Relaxed structures: F-43m ZnSe(110) on R-3m KNdS2(10-14)

3 cells of ZnSe(110) on 2 of KNdS2(10-14), with [1-10] along [1-210]; the film is strained by +4.5% and +3.2% in the plane and −2.2% along its normal. The learned potential PET-MAD placed the film on the substrate, for up to three pairs of terminations. DFT then relaxed up to 6 Å on each side of the interface, with the rest of the substrate held and the rest of the film rigid, and the same atoms of each slab alone.

The interface (12 K, 12 Nd, 24 S, 30 Se and 30 Zn atoms), relaxed in r2SCAN+rVV10:
108
Lattice="4.1721 0 0 0 17.4747 0 0 0 50.4" pbc="T T F"
S 0.002 1.05 7.268
K 2.09 7.376 7.326
S 0.002 9.787 7.268
K 2.09 16.113 7.326
Nd 2.086 2.894 7.526
Nd 2.086 11.632 7.526
S 0.001 4.919 7.566
S 0.001 13.656 7.566
S 2.085 3.065 10.336
S 2.085 11.803 10.336
Nd 4.17 5.086 10.436
Nd 4.17 13.823 10.436
K 4.171 0.676 10.45
K 4.171 9.413 10.45
S 2.082 7.044 10.595
S 2.082 15.781 10.595
S 0 5.183 13.37
S 0 13.92 13.37
K 2.086 2.761 13.527
Nd 2.086 7.129 13.527
K 2.086 11.498 13.527
Nd 2.086 15.867 13.527
S 0 0.339 13.684
S 0 9.076 13.684
S 2.086 7.175 16.385
S 2.086 15.912 16.385
Nd 0 0.384 16.542
K 0 4.753 16.542
Nd 0 9.122 16.542
K 0 13.49 16.542
S 2.086 2.331 16.699
S 2.086 11.068 16.699
S 0.001 0.48 19.445
S 0.001 9.201 19.374
Nd 2.087 11.107 19.535
Nd 2.087 2.45 19.623
K 2.088 6.875 19.633
K 2.087 15.484 19.576
S 0.001 13.122 19.739
S 0.002 4.403 19.794
S 2.088 11.071 22.289
S 2.088 2.602 22.519
K 4.171 17.367 22.537
Nd 0.003 4.544 22.635
Nd 0.002 12.934 22.566
S 2.089 6.584 22.782
K 0.003 8.97 23.139
S 2.088 14.75 23.28
Zn 2.09 6.758 25.187
Zn 2.089 13.473 25.321
Se 0.004 12.048 25.404
Se 0.007 0.215 25.539
Se 0.004 5.552 25.524
Zn 2.093 1.33 25.94
Se 2.091 8.784 26.973
Zn 0.005 10.271 27.155
Se 2.092 14.783 27.394
Zn 0.006 16.113 27.412
Se 2.092 3.08 27.55
Zn 0.006 4.4 27.618
Zn 2.092 7.489 29.161
Se 0.006 11.717 29.22
Zn 2.092 13.155 29.271
Se 0.006 0.145 29.36
Zn 2.092 1.475 29.401
Se 0.006 6.077 29.359
Se 2.092 3.052 31.244
Zn 0.006 4.457 31.244
Se 2.092 8.877 31.244
Zn 0.006 10.282 31.244
Se 2.092 14.702 31.244
Zn 0.006 16.107 31.244
Se 0.006 0.139 33.197
Zn 2.092 1.544 33.197
Se 0.006 5.964 33.197
Zn 2.092 7.369 33.197
Se 0.006 11.789 33.197
Zn 2.092 13.194 33.197
Se 2.092 3.052 35.149
Zn 0.006 4.457 35.149
Se 2.092 8.877 35.149
Zn 0.006 10.282 35.149
Se 2.092 14.702 35.149
Zn 0.006 16.107 35.149
Se 0.006 0.139 37.102
Zn 2.092 1.544 37.102
Se 0.006 5.964 37.102
Zn 2.092 7.369 37.102
Se 0.006 11.789 37.102
Zn 2.092 13.194 37.102
Zn 0.009 4.449 39.033
Zn 0.009 10.274 39.033
Zn 0.009 16.099 39.033
Se 2.093 3.036 39.063
Se 2.093 8.861 39.063
Se 2.093 14.686 39.063
Se 0.007 0.137 41.009
Se 0.007 5.962 41.009
Se 0.007 11.787 41.009
Zn 2.096 1.537 41.06
Zn 2.096 7.362 41.06
Zn 2.096 13.187 41.06
Zn 0.005 4.032 42.462
Zn 0.005 9.857 42.462
Zn 0.005 15.682 42.462
Se 2.093 2.951 43.048
Se 2.093 8.775 43.048
Se 2.093 14.6 43.048

The strained slab of F-43m ZnSe(110) alone (30 Se and 30 Zn atoms), relaxed in r2SCAN+rVV10:
60
Lattice="4.1721 0 0 0 17.4747 0 0 0 32" pbc="T T F"
Se 0.006 0.073 7.125
Se 0.006 5.895 7.125
Se 0.007 11.72 7.127
Zn 2.091 1.152 7.712
Zn 2.091 6.976 7.713
Zn 2.092 12.8 7.715
Zn 0.01 4.48 9.112
Zn 0.01 10.305 9.113
Zn 0.011 16.132 9.112
Se 2.094 3.08 9.167
Se 2.093 8.906 9.167
Se 2.094 14.732 9.17
Se 0.007 0.153 11.112
Zn 2.096 1.566 11.14
Se 0.007 5.977 11.11
Zn 2.096 7.391 11.14
Se 0.007 11.802 11.111
Zn 2.096 13.215 11.141
Se 2.092 3.083 13.071
Zn 0.007 4.488 13.071
Se 2.092 8.908 13.071
Zn 0.007 10.313 13.071
Se 2.092 14.733 13.071
Zn 0.007 16.138 13.071
Se 0.006 0.171 15.024
Zn 2.093 1.576 15.024
Se 0.006 5.995 15.024
Zn 2.093 7.401 15.024
Se 0.006 11.82 15.024
Zn 2.093 13.225 15.024
Se 2.092 3.083 16.976
Zn 0.007 4.488 16.976
Se 2.092 8.908 16.976
Zn 0.007 10.313 16.976
Se 2.092 14.733 16.976
Zn 0.007 16.138 16.976
Se 0.006 0.171 18.928
Zn 2.093 1.576 18.929
Se 0.006 5.995 18.928
Zn 2.093 7.401 18.929
Se 0.006 11.82 18.928
Zn 2.093 13.225 18.929
Se 2.093 3.067 20.89
Zn 0.01 4.481 20.86
Se 2.093 8.892 20.89
Zn 0.01 10.305 20.86
Se 2.093 14.717 20.89
Zn 0.01 16.13 20.86
Se 0.008 0.168 22.835
Se 0.008 5.993 22.835
Se 0.008 11.818 22.835
Zn 2.096 1.569 22.887
Zn 2.096 7.393 22.887
Zn 2.096 13.218 22.887
Zn 0.006 4.063 24.288
Zn 0.006 9.888 24.288
Zn 0.006 15.713 24.288
Se 2.093 2.982 24.875
Se 2.093 8.807 24.875
Se 2.093 14.632 24.875
